Relaxed structures from a DFT study of an O vacancy holding one H in amorphous In-Ga-Zn oxide (In:Ga:Zn = 1:3:2)

They can include metastable forms and reference structures, such as a clean host or a free molecule. Learned potentials proposed many of the starting structures, and made any amorphous part.

A periodic cell (Ga36HIn12O95Zn24, charge -1), relaxed in r2SCAN:
168
Lattice="12.7676 0 0 0 12.7676 0 0 0 12.7676" pbc="T T T"
O 2.888 0.263 0.008
O 0.624 2.39 0.001
Ga 2.457 5.865 0.044
O 8.781 6.326 0.196
O 11.321 0.322 0.389
O 3.551 4.393 0.396
Ga 7.224 7.348 0.428
Ga 8.838 3.991 0.51
O 5.664 6.32 0.54
In 12.389 4.289 0.59
O 4.287 8.996 0.745
O 7.263 9.309 0.734
Zn 9.447 0.288 1.024
O 0.465 8.436 0.961
O 6.327 1.018 1.132
Ga 2.372 9.123 1.112
Ga 8.841 10.199 1.087
Ga 11.744 9.48 1.152
Ga 12.554 1.338 1.296
O 8.933 2.116 1.303
O 11.57 6.267 1.319
O 6.733 3.917 1.42
O 10.027 8.801 1.356
O 2.52 7.227 1.465
Zn 2.466 12.238 1.635
Ga 5.443 12.31 1.644
O 1.236 5.132 1.705
Zn 4.403 7.028 1.931
Zn 5.675 9.541 1.91
Ga 7.248 2.264 2.035
Ga 0.531 6.876 2.045
O 11.869 2.855 2.123
O 2.683 2.537 2.154
In 9.613 6.659 2.23
O 9.338 4.516 2.318
O 0.83 0.325 2.401
O 7.492 7.059 2.415
O 2.24 10.446 2.41
O 9.084 11.48 2.435
Ga 2.75 4.304 2.524
Zn 6.352 5.276 2.691
O 11.892 10.25 2.813
O 6.131 11.114 2.848
O 4.05 12.74 2.751
O 4.275 5.319 3.054
Ga 10.499 3.403 3.21
O 5.249 8.258 3.326
Zn 2.024 1.589 3.69
In 0.784 11.312 3.686
O 0.234 7.568 3.783
Zn 10.423 11.331 3.826
O 7.083 2.046 3.859
Zn 11.344 8.572 3.94
Zn 7.656 10.991 3.955
O 10.08 1.892 4.228
O 1.904 4.693 4.199
O 9.979 7.204 4.201
Ga 6.868 7.639 4.158
O 11.388 4.438 4.494
Ga 4.067 12.077 4.479
O 6.717 5.795 4.556
O 7.818 9.155 4.649
Zn 3.427 5.838 4.736
O 2.918 7.693 4.74
O 2.239 12.585 4.742
Zn 5.408 1.871 4.828
O 11.926 12.21 4.759
Ga 8.447 1.39 4.895
Ga 0.382 4.077 4.94
Ga 4.35 8.787 4.884
O 3.574 2.389 5.045
O 8.655 12.27 5.023
O 0.665 2.22 5.143
Ga 1.239 8.188 5.212
O 10.676 9.876 5.224
O 3.768 10.432 5.285
O 5.489 0.01 5.462
Zn 10.127 5.676 5.462
O 0.989 10.041 5.507
In 11.606 1.275 5.603
O 5.67 7.973 5.854
O 8.757 4.366 6.077
Ga 6.994 4.796 6.054
In 9.222 8.727 6.138
O 5.803 3.335 6.313
Zn 2.352 1.199 6.391
Ga 3.892 3.514 6.519
O 3.391 5.298 6.624
Ga 2.335 11.031 6.604
In 11.927 10.969 6.587
O 8.379 1.572 6.733
O 0.325 4.813 6.657
O 9.891 6.984 6.948
O 1.05 7.494 6.898
Ga 8.77 12.228 6.912
O 3.381 12.456 7.119
O 10.586 12.574 7.186
O 11.209 2.377 7.286
Ga 1.731 5.838 7.323
O 0.812 12.175 7.365
Ga 5.218 12.371 7.366
O 8.862 10.315 7.525
Zn 9.407 3.296 7.57
O 6.43 5.706 7.597
Ga 5.767 7.427 7.567
Zn 6.731 2.035 7.682
O 2.928 2.581 7.74
O 7.156 12.17 7.771
Ga 12.313 3.714 7.961
O 11.756 9.54 8.04
O 5.256 10.52 7.961
O 2.385 9.893 8.106
O 7.065 8.451 8.419
Zn 0.739 8.818 8.365
Ga 7.092 10.372 8.393
O 5.328 1.115 8.517
H 0.797 3.101 8.596
O 10.746 4.531 8.624
O 4.284 7.645 8.617
Zn 10.902 0.905 8.811
O 7.625 3.331 8.905
In 10.177 6.573 8.936
Ga 4.006 9.484 8.862
O 1.795 5.75 9.145
Zn 10.239 10.014 9.111
Ga 1.172 12.341 9.18
Ga 6.879 5 9.288
In 3.698 1.832 9.575
Zn 3.707 6.063 9.742
O 8.238 6.108 9.797
O 12.642 0.812 9.93
O 9.571 8.414 9.936
O 2.853 12.632 9.866
O 9.914 2.117 9.982
Ga 7.816 7.922 10.049
O 10.129 11.855 9.966
O 5.32 5.004 10.245
O 0.824 8.217 10.231
O 7.445 10.574 10.238
O 0.396 11.056 10.226
Ga 0.614 6.405 10.448
Ga 8.211 2.445 10.485
Zn 11.053 3.661 10.526
O 11.516 6.34 10.523
O 4.417 9.809 10.641
Ga 0.389 2.595 10.742
O 2.219 2.704 10.717
Ga 8.491 11.959 10.83
O 7.551 0.767 10.881
O 3.224 6.82 11.443
O 6.606 8.024 11.421
Ga 0.589 9.606 11.36
In 11.697 12.134 11.366
In 3.434 11.477 11.523
O 4.789 2.317 11.56
Zn 6.287 10.093 11.742
O 7.692 3.657 11.774
Zn 4.56 8.083 11.779
Zn 5.965 0.866 11.969
O 0.865 5.455 11.973
Zn 10.553 6.325 12.168
O 11.809 10.193 12.242
In 5.563 4.324 12.294
O 2.056 10.114 12.323
O 10.478 4.246 12.351
O 8.921 11.568 12.584
O 5.39 11.705 12.569
In 2.854 2.357 12.748

A periodic cell (Ga36HIn12O95Zn24, charge -1), relaxed in HSE06:
168
Lattice="12.7676 0 0 0 12.7676 0 0 0 12.7676" pbc="T T T"
O 2.881 0.263 0.007
O 0.631 2.401 0
Ga 2.449 5.87 0.035
O 8.802 6.391 0.187
O 11.33 0.333 0.372
O 3.54 4.394 0.382
Ga 7.227 7.353 0.423
Ga 8.886 3.912 0.507
O 5.68 6.312 0.547
In 12.398 4.294 0.581
O 7.273 9.305 0.734
O 4.288 8.983 0.768
Zn 9.464 0.268 1.034
O 0.463 8.443 0.968
O 6.341 0.991 1.144
Ga 2.369 9.127 1.122
Ga 8.848 10.193 1.091
Ga 11.755 9.496 1.165
Ga 12.557 1.347 1.285
O 8.919 2.095 1.31
O 11.573 6.262 1.313
O 6.676 3.888 1.435
O 10.046 8.818 1.373
O 2.509 7.229 1.453
Zn 2.463 12.263 1.65
Ga 5.451 12.293 1.649
O 1.234 5.139 1.688
Zn 4.396 7.035 1.921
Zn 5.696 9.519 1.919
Ga 7.23 2.26 2.041
Ga 0.526 6.879 2.038
O 2.691 2.54 2.145
O 11.85 2.861 2.096
In 9.607 6.649 2.208
O 9.336 4.503 2.288
O 0.817 0.335 2.402
O 7.492 7.054 2.417
O 2.217 10.458 2.402
O 9.101 11.468 2.441
Ga 2.749 4.309 2.498
Zn 6.343 5.282 2.681
O 11.908 10.259 2.826
O 6.157 11.101 2.834
O 4.061 12.711 2.755
O 4.259 5.328 3.041
Ga 10.502 3.409 3.204
O 5.255 8.25 3.34
Zn 2.01 1.612 3.692
In 0.787 11.324 3.692
O 0.243 7.575 3.778
Zn 10.441 11.319 3.832
O 7.084 2.038 3.862
Zn 11.34 8.561 3.938
Zn 7.668 10.978 3.956
O 10.076 1.906 4.232
O 1.888 4.686 4.17
O 9.982 7.188 4.166
Ga 6.874 7.63 4.16
O 11.379 4.446 4.481
Ga 4.052 12.077 4.49
O 6.716 5.793 4.56
Zn 3.393 5.838 4.718
O 7.829 9.138 4.662
O 2.235 12.601 4.735
Zn 5.406 1.874 4.838
O 2.92 7.699 4.757
O 11.931 12.216 4.773
Ga 8.447 1.387 4.894
Ga 0.371 4.088 4.925
Ga 4.357 8.783 4.891
O 8.652 12.272 5.026
O 0.635 2.237 5.112
O 3.568 2.389 5.059
Ga 1.24 8.197 5.209
O 10.688 9.868 5.233
O 3.763 10.427 5.279
O 5.47 0.014 5.466
Zn 10.109 5.687 5.456
O 0.994 10.048 5.506
In 11.603 1.285 5.586
O 5.675 7.981 5.864
O 8.744 4.385 6.101
Ga 6.982 4.803 6.061
In 9.229 8.746 6.148
O 5.792 3.343 6.318
Zn 2.387 1.185 6.394
Ga 3.883 3.514 6.526
O 0.325 4.814 6.643
O 3.364 5.286 6.609
Ga 2.334 11.009 6.619
In 11.931 10.982 6.589
O 8.37 1.574 6.728
O 9.894 7.01 6.945
O 1.041 7.495 6.889
Ga 8.771 12.23 6.909
O 3.385 12.429 7.114
O 10.581 12.573 7.189
O 11.219 2.37 7.271
Ga 1.719 5.843 7.318
O 0.822 12.153 7.381
Ga 5.22 12.361 7.367
O 8.861 10.318 7.527
Zn 9.408 3.286 7.57
O 6.412 5.709 7.603
Ga 5.774 7.438 7.572
Zn 6.721 2.041 7.685
O 2.946 2.564 7.751
O 7.156 12.164 7.758
Ga 12.309 3.715 7.938
O 11.768 9.575 8.045
O 5.263 10.519 7.974
O 2.397 9.872 8.11
O 7.064 8.459 8.431
Zn 0.736 8.816 8.368
Ga 7.097 10.377 8.4
O 5.324 1.103 8.516
H 0.8 3.11 8.579
O 10.748 4.538 8.595
O 4.3 7.65 8.628
Zn 10.914 0.909 8.81
O 7.592 3.33 8.922
In 10.157 6.563 8.923
Ga 4.016 9.485 8.872
O 1.786 5.765 9.138
Zn 10.239 10.012 9.112
Ga 1.175 12.336 9.19
Ga 6.862 5.002 9.29
In 3.702 1.812 9.58
Zn 3.705 6.07 9.749
O 8.225 6.108 9.783
O 12.645 0.805 9.93
O 9.896 2.144 9.936
O 9.567 8.402 9.92
O 2.856 12.623 9.872
O 10.139 11.854 9.99
Ga 7.814 7.918 10.053
O 0.789 8.215 10.24
O 7.454 10.59 10.239
O 5.324 5.004 10.269
O 0.416 11.064 10.255
Ga 0.597 6.402 10.437
Ga 8.206 2.448 10.484
Zn 11.051 3.673 10.504
O 11.502 6.322 10.498
O 4.416 9.823 10.648
Ga 0.399 2.596 10.736
O 2.229 2.679 10.716
Ga 8.503 11.962 10.843
O 7.565 0.77 10.894
O 3.226 6.824 11.447
O 6.606 8.036 11.422
Ga 0.596 9.604 11.373
In 11.711 12.13 11.368
In 3.427 11.48 11.533
O 4.792 2.315 11.57
Zn 6.291 10.102 11.738
O 7.71 3.639 11.802
Zn 4.548 8.1 11.786
Zn 5.975 0.868 11.986
O 0.858 5.466 11.964
Zn 10.56 6.327 12.163
O 10.493 4.242 12.347
In 5.561 4.322 12.31
O 2.075 10.094 12.319
O 11.83 10.208 12.26
O 8.918 11.561 12.593
O 5.376 11.702 12.576
In 2.858 2.353 12.742

A periodic cell (Ga36HIn12O95Zn24, charge +1), relaxed in r2SCAN:
168
Lattice="12.7676 0 0 0 12.7676 0 0 0 12.7676" pbc="T T T"
Ga 2.498 5.872 0.055
O 8.762 6.315 0.196
O 3.583 4.395 0.285
O 11.353 0.285 0.361
Ga 8.882 3.974 0.518
Ga 7.2 7.355 0.462
In 12.38 4.35 0.634
O 5.667 6.288 0.617
O 4.276 9.067 0.76
O 7.213 9.348 0.791
O 0.474 8.47 0.944
Zn 9.469 0.294 0.959
O 6.453 0.958 1.107
Ga 2.364 9.157 1.089
Ga 11.735 9.508 1.05
Ga 8.829 10.2 1.077
Ga 12.553 1.377 1.204
O 10.026 8.802 1.228
O 8.988 2.122 1.296
O 11.584 6.316 1.272
O 6.771 3.893 1.424
O 2.528 7.256 1.44
Zn 2.433 12.303 1.574
Ga 5.42 12.36 1.627
O 1.243 5.179 1.725
Ga 7.301 2.245 2.036
Ga 0.54 6.926 2.036
Zn 4.377 7.006 1.965
Zn 5.644 9.574 1.963
O 2.511 2.592 2.105
O 11.925 2.875 2.107
In 9.624 6.663 2.213
O 9.45 4.512 2.304
O 0.812 0.374 2.362
O 7.518 7.057 2.415
O 2.246 10.51 2.353
O 8.997 11.465 2.442
O 4.009 0.131 2.668
Ga 2.622 4.302 2.663
Zn 6.319 5.266 2.656
O 11.836 10.257 2.734
O 5.895 11.177 3.001
O 4.198 5.272 3.058
Ga 10.583 3.404 3.257
O 5.238 8.231 3.32
In 0.723 11.307 3.588
Zn 2.042 1.527 3.667
O 0.237 7.571 3.778
Zn 10.379 11.358 3.801
O 7.094 2.02 3.851
Zn 11.352 8.598 3.9
Zn 7.593 11.024 3.93
Ga 6.876 7.63 4.133
O 10.001 7.212 4.17
O 10.139 1.899 4.27
O 1.838 4.714 4.348
Ga 4.195 11.973 4.278
O 6.633 5.79 4.527
O 11.439 4.404 4.609
O 7.8 9.175 4.584
O 11.915 12.199 4.718
O 2.288 12.43 4.689
Zn 5.401 1.856 4.81
Zn 3.493 5.793 4.784
O 2.946 7.638 4.801
Ga 8.48 1.402 4.878
Ga 4.371 8.741 4.9
O 3.553 2.366 5.043
O 8.635 12.279 5.01
Ga 0.389 3.974 5.143
O 0.71 2.119 5.215
Ga 1.251 8.115 5.217
O 10.657 9.886 5.18
O 3.823 10.41 5.234
Zn 10.106 5.695 5.438
O 0.976 9.962 5.445
O 5.426 12.766 5.436
In 11.619 1.223 5.693
O 5.724 7.985 5.859
O 8.733 4.375 5.994
Ga 6.967 4.801 6.022
In 9.189 8.762 6.084
O 5.806 3.319 6.294
Ga 2.316 11.129 6.276
Zn 2.29 1.229 6.397
Ga 3.914 3.453 6.543
In 11.906 10.941 6.545
O 8.431 1.596 6.722
O 3.47 5.265 6.673
O 9.842 7.021 6.906
O 1.099 7.388 6.94
Ga 8.759 12.227 6.897
O 0.451 4.548 6.958
O 0.779 12.157 7.222
O 3.277 12.459 7.182
O 10.582 12.573 7.17
Ga 1.812 5.745 7.326
Ga 5.162 12.387 7.312
O 11.304 2.371 7.406
Zn 9.428 3.3 7.456
O 8.838 10.319 7.514
O 6.449 5.714 7.594
Ga 5.787 7.439 7.566
Zn 6.777 2.02 7.667
O 7.137 12.203 7.748
O 2.84 2.633 7.769
O 5.236 10.549 7.915
O 11.736 9.502 8.003
O 2.33 10.081 8.129
Ga 12.246 3.69 8.318
Zn 0.731 8.825 8.282
O 5.285 1.169 8.395
Ga 7.069 10.41 8.393
O 4.223 7.693 8.537
O 7.011 8.484 8.48
O 10.574 4.6 8.572
Zn 10.905 0.884 8.845
Ga 3.993 9.546 8.831
O 7.651 3.318 8.902
In 10.133 6.668 8.894
Ga 1.628 11.862 8.853
Zn 10.236 10.04 9.091
Ga 6.947 5 9.27
O 1.854 5.583 9.254
In 3.717 1.832 9.554
H 1.951 4.645 9.56
Zn 3.983 6.241 9.839
O 8.246 6.153 9.82
O 2.951 12.629 9.865
O 12.569 0.884 9.985
O 9.565 8.452 9.957
O 10.16 11.864 9.951
O 9.967 2.142 10.079
Ga 7.798 7.965 10.093
O 0.864 8.201 10.148
O 0.516 11.082 10.106
O 7.44 10.588 10.24
O 5.403 5.017 10.264
Zn 10.765 3.879 10.449
Ga 8.224 2.427 10.481
Ga 0.449 2.514 10.545
O 11.49 6.301 10.501
O 2.246 2.901 10.592
Ga 0.566 6.471 10.554
O 4.412 9.847 10.609
O 7.554 0.752 10.83
Ga 8.527 11.955 10.818
Ga 0.645 9.645 11.253
In 11.819 12.175 11.289
O 3.204 6.889 11.441
O 4.779 2.29 11.533
O 6.583 8.045 11.471
In 3.441 11.521 11.552
O 7.732 3.65 11.778
Zn 4.501 8.208 11.805
Zn 6.305 10.126 11.769
Zn 5.997 0.878 11.954
O 0.897 5.425 11.966
O 11.867 10.211 12.13
Zn 10.513 6.4 12.164
In 5.612 4.307 12.304
O 10.528 4.272 12.31
O 2.083 10.104 12.268
O 0.475 2.49 12.537
O 8.896 11.568 12.579
O 5.352 11.733 12.582
O 2.736 0.35 12.694
In 2.809 2.44 12.686

A periodic cell (Ga36HIn12O95Zn24, charge +1), relaxed in HSE06:
168
Lattice="12.7676 0 0 0 12.7676 0 0 0 12.7676" pbc="T T T"
Ga 2.493 5.875 0.037
O 8.776 6.377 0.188
O 3.574 4.396 0.268
O 11.365 0.29 0.355
Ga 8.928 3.9 0.514
Ga 7.202 7.362 0.456
In 12.387 4.354 0.625
O 5.679 6.285 0.619
O 4.27 9.044 0.789
O 7.222 9.344 0.792
Zn 9.488 0.27 0.975
O 0.471 8.476 0.955
O 6.453 0.939 1.12
Ga 2.355 9.157 1.098
Ga 11.747 9.525 1.058
Ga 8.835 10.193 1.075
Ga 12.557 1.386 1.197
O 10.046 8.82 1.238
O 8.971 2.098 1.305
O 11.584 6.309 1.266
O 6.717 3.865 1.437
O 2.513 7.25 1.422
Zn 2.429 12.326 1.586
Ga 5.425 12.343 1.636
O 1.237 5.18 1.713
Ga 7.281 2.24 2.039
Ga 0.534 6.925 2.029
Zn 4.368 7.019 1.952
Zn 5.659 9.56 1.968
O 2.524 2.595 2.094
O 11.908 2.881 2.084
In 9.614 6.649 2.193
O 9.446 4.496 2.28
O 2.219 10.522 2.342
O 0.805 0.389 2.369
O 7.516 7.053 2.417
O 9.012 11.452 2.443
Ga 2.622 4.307 2.637
Zn 6.311 5.274 2.646
O 4.016 0.107 2.674
O 11.851 10.267 2.741
O 4.182 5.285 3.046
O 5.912 11.166 2.995
Ga 10.586 3.407 3.254
O 5.244 8.225 3.331
In 0.724 11.319 3.592
Zn 2.029 1.55 3.672
O 0.246 7.573 3.771
Zn 10.395 11.345 3.804
O 7.094 2.011 3.853
Zn 11.351 8.589 3.893
Zn 7.606 11.008 3.928
O 10.011 7.195 4.135
Ga 6.881 7.622 4.133
O 10.135 1.91 4.275
O 1.826 4.696 4.323
Ga 4.183 11.978 4.291
O 6.634 5.789 4.529
O 11.435 4.403 4.602
O 7.812 9.157 4.599
O 11.921 12.206 4.729
O 2.285 12.431 4.696
Zn 5.399 1.858 4.82
Zn 3.454 5.795 4.768
O 2.946 7.646 4.815
Ga 8.479 1.397 4.875
Ga 4.378 8.739 4.903
O 8.635 12.279 5.009
O 3.545 2.36 5.055
Ga 0.382 3.974 5.136
O 0.692 2.122 5.211
Ga 1.251 8.124 5.21
O 10.672 9.88 5.187
O 3.819 10.405 5.225
O 5.409 0.002 5.444
Zn 10.098 5.708 5.434
O 0.98 9.966 5.441
In 11.609 1.23 5.686
O 5.725 7.991 5.864
O 8.721 4.4 6.018
Ga 6.955 4.808 6.027
In 9.2 8.781 6.093
O 5.792 3.328 6.297
Ga 2.315 11.122 6.271
Zn 2.3 1.215 6.401
Ga 3.9 3.45 6.547
In 11.911 10.957 6.544
O 8.421 1.6 6.713
O 3.437 5.251 6.66
O 0.447 4.545 6.948
O 9.861 7.05 6.902
O 1.09 7.39 6.928
Ga 8.761 12.23 6.891
O 0.794 12.138 7.23
O 3.28 12.436 7.189
O 10.58 12.579 7.166
Ga 1.793 5.749 7.319
Ga 5.163 12.38 7.317
O 11.305 2.37 7.395
Zn 9.427 3.298 7.453
O 8.841 10.326 7.511
O 6.433 5.718 7.599
Ga 5.798 7.451 7.568
Zn 6.768 2.028 7.668
O 7.141 12.198 7.736
O 2.856 2.612 7.777
O 5.247 10.549 7.926
O 11.752 9.541 8.006
O 2.345 10.067 8.138
Ga 12.241 3.69 8.306
Zn 0.73 8.823 8.283
O 5.285 1.157 8.399
Ga 7.079 10.417 8.396
O 7.018 8.492 8.484
O 10.579 4.608 8.557
O 4.246 7.698 8.551
Zn 10.908 0.891 8.849
Ga 4.008 9.546 8.841
Ga 1.66 11.834 8.848
O 7.626 3.319 8.917
In 10.114 6.661 8.884
Zn 10.237 10.039 9.09
O 1.825 5.591 9.243
Ga 6.937 5.002 9.27
H 1.923 4.66 9.546
In 3.722 1.812 9.559
Zn 4 6.24 9.845
O 8.236 6.157 9.804
O 9.561 8.443 9.938
O 2.969 12.615 9.867
O 12.547 0.894 10.008
O 9.946 2.165 10.05
O 10.168 11.864 9.968
Ga 7.797 7.965 10.094
O 0.547 11.099 10.125
O 0.836 8.204 10.155
O 7.451 10.601 10.238
O 5.417 5.017 10.288
Zn 10.754 3.89 10.437
Ga 8.212 2.429 10.483
Ga 0.459 2.508 10.549
O 11.474 6.299 10.486
Ga 0.543 6.472 10.543
O 2.256 2.868 10.597
O 4.414 9.86 10.617
O 7.562 0.753 10.845
Ga 8.536 11.959 10.828
Ga 0.657 9.653 11.255
In 11.829 12.174 11.289
O 3.21 6.889 11.434
O 4.785 2.288 11.539
O 6.584 8.059 11.468
In 3.436 11.525 11.562
O 7.747 3.635 11.805
Zn 4.482 8.228 11.814
Zn 6.309 10.133 11.76
Zn 6.003 0.876 11.971
O 0.89 5.438 11.957
O 11.895 10.229 12.142
Zn 10.52 6.407 12.166
In 5.612 4.306 12.322
O 10.539 4.268 12.308
O 2.106 10.084 12.263
O 0.478 2.5 12.537
O 8.896 11.561 12.584
O 5.339 11.725 12.593
O 2.738 0.352 12.695
In 2.82 2.437 12.679

A periodic cell (Ga36HIn12O95Zn24, charge +1), relaxed in r2SCAN:
168
Lattice="12.7676 0 0 0 12.7676 0 0 0 12.7676" pbc="T T T"
Ga 2.47 5.862 0.039
O 8.784 6.322 0.192
O 11.245 0.298 0.306
O 3.55 4.376 0.342
Ga 8.929 3.957 0.518
O 5.642 6.33 0.547
Ga 7.213 7.348 0.452
In 12.392 4.343 0.621
O 4.269 9.063 0.724
O 7.201 9.329 0.809
O 0.458 8.464 0.932
Zn 9.367 0.288 0.96
Ga 11.719 9.499 1.047
Ga 12.451 1.363 1.146
Ga 2.363 9.13 1.073
Ga 8.81 10.192 1.079
O 6.587 0.859 1.174
O 10.01 8.798 1.244
O 8.979 2.14 1.328
O 11.573 6.306 1.271
O 2.519 7.244 1.447
O 6.655 3.87 1.465
Zn 2.42 12.246 1.544
Ga 5.435 12.327 1.626
O 1.233 5.171 1.722
Zn 4.384 6.999 1.945
Ga 0.527 6.921 2.022
Zn 5.618 9.56 1.952
Ga 7.284 2.267 2.07
O 2.522 2.576 2.144
O 11.921 2.862 2.112
In 9.609 6.662 2.208
O 0.735 0.315 2.257
O 9.432 4.511 2.312
O 7.485 7.025 2.413
O 2.24 10.478 2.358
O 8.973 11.467 2.439
O 4.001 0.113 2.611
Ga 2.655 4.316 2.622
Zn 6.328 5.246 2.721
O 11.809 10.262 2.724
O 5.864 11.15 3.025
O 4.219 5.288 3.064
Ga 10.586 3.417 3.263
O 5.22 8.23 3.322
Zn 1.774 1.494 3.524
In 0.705 11.275 3.572
O 0.203 7.588 3.748
Zn 10.364 11.379 3.791
O 7.077 2.074 3.895
Zn 11.312 8.607 3.881
Zn 7.579 11.033 3.934
Ga 6.861 7.644 4.136
O 9.983 7.213 4.163
Ga 4.181 11.979 4.233
O 10.132 1.921 4.284
O 1.861 4.712 4.305
O 11.465 4.417 4.604
O 6.663 5.812 4.567
O 7.795 9.181 4.579
O 2.267 12.481 4.615
O 11.913 12.218 4.697
Zn 3.451 5.835 4.761
O 2.912 7.681 4.772
Ga 8.472 1.435 4.897
Zn 5.406 1.903 4.91
Ga 4.349 8.767 4.896
O 8.614 12.308 5.006
Ga 0.422 3.998 5.127
O 0.712 2.118 5.16
Ga 1.214 8.152 5.175
O 10.633 9.904 5.167
O 3.792 10.443 5.234
O 3.583 2.458 5.301
O 5.39 0.019 5.409
Zn 10.138 5.715 5.444
O 0.961 10.002 5.414
In 11.609 1.228 5.693
O 5.697 8.016 5.863
O 8.784 4.385 6.01
Zn 2.346 1.162 6.122
Ga 7.036 4.846 6.065
In 9.174 8.776 6.092
Ga 2.301 11.111 6.32
O 5.881 3.371 6.353
In 11.889 10.948 6.531
Ga 4.033 3.63 6.647
O 8.454 1.617 6.746
O 3.463 5.385 6.662
O 0.554 4.514 6.94
O 9.835 7.038 6.906
O 1.001 7.45 6.876
Ga 8.751 12.241 6.893
O 3.24 12.533 7.14
O 0.765 12.136 7.227
O 10.576 12.587 7.161
Ga 5.134 12.399 7.282
O 11.368 2.371 7.405
Ga 1.789 5.87 7.357
Zn 9.478 3.305 7.473
O 8.818 10.345 7.508
O 6.438 5.742 7.612
Ga 5.746 7.456 7.573
Zn 6.813 2.018 7.719
O 7.11 12.227 7.719
O 5.2 10.581 7.917
O 11.712 9.518 7.988
O 3.102 2.986 8.132
O 2.321 10.094 8.115
O 5.243 1.204 8.328
Ga 12.316 3.706 8.308
Zn 0.701 8.826 8.302
Ga 7.041 10.431 8.379
O 10.64 4.618 8.511
O 6.999 8.505 8.463
H 2.582 3.654 8.612
O 4.203 7.701 8.552
Zn 10.922 0.904 8.84
Ga 3.979 9.541 8.845
O 7.633 3.344 8.94
In 10.156 6.669 8.89
Ga 1.585 11.878 8.881
Zn 10.222 10.052 9.08
O 1.863 5.689 9.176
Ga 6.903 5.023 9.298
In 3.863 1.709 9.751
Zn 3.772 6.13 9.777
O 8.249 6.15 9.804
O 3.015 12.527 9.842
O 9.573 8.454 9.94
O 10.15 11.88 9.937
O 12.592 0.859 9.966
O 9.996 2.215 10.036
Ga 7.807 7.961 10.058
O 0.497 11.059 10.116
O 0.782 8.188 10.155
O 7.421 10.62 10.217
O 5.352 5.033 10.278
Zn 10.83 3.95 10.424
Ga 0.638 6.385 10.44
Ga 0.486 2.491 10.543
Ga 8.263 2.477 10.502
O 11.509 6.223 10.483
O 4.429 9.803 10.621
O 2.294 2.682 10.685
O 7.594 0.789 10.829
Ga 8.522 11.962 10.807
Ga 0.611 9.611 11.267
In 11.805 12.163 11.275
O 3.196 6.87 11.449
O 6.627 8.058 11.458
O 4.85 2.262 11.637
In 3.462 11.451 11.571
O 7.737 3.655 11.828
Zn 4.564 8.109 11.794
Zn 6.312 10.107 11.755
Zn 6.098 0.863 12.034
O 0.879 5.417 11.952
O 11.836 10.212 12.135
Zn 10.553 6.395 12.162
In 5.588 4.334 12.324
O 10.545 4.254 12.309
O 2.046 10.101 12.278
O 0.442 2.472 12.537
O 8.837 11.551 12.573
O 5.383 11.727 12.578
O 2.76 0.307 12.682
In 2.802 2.394 12.75
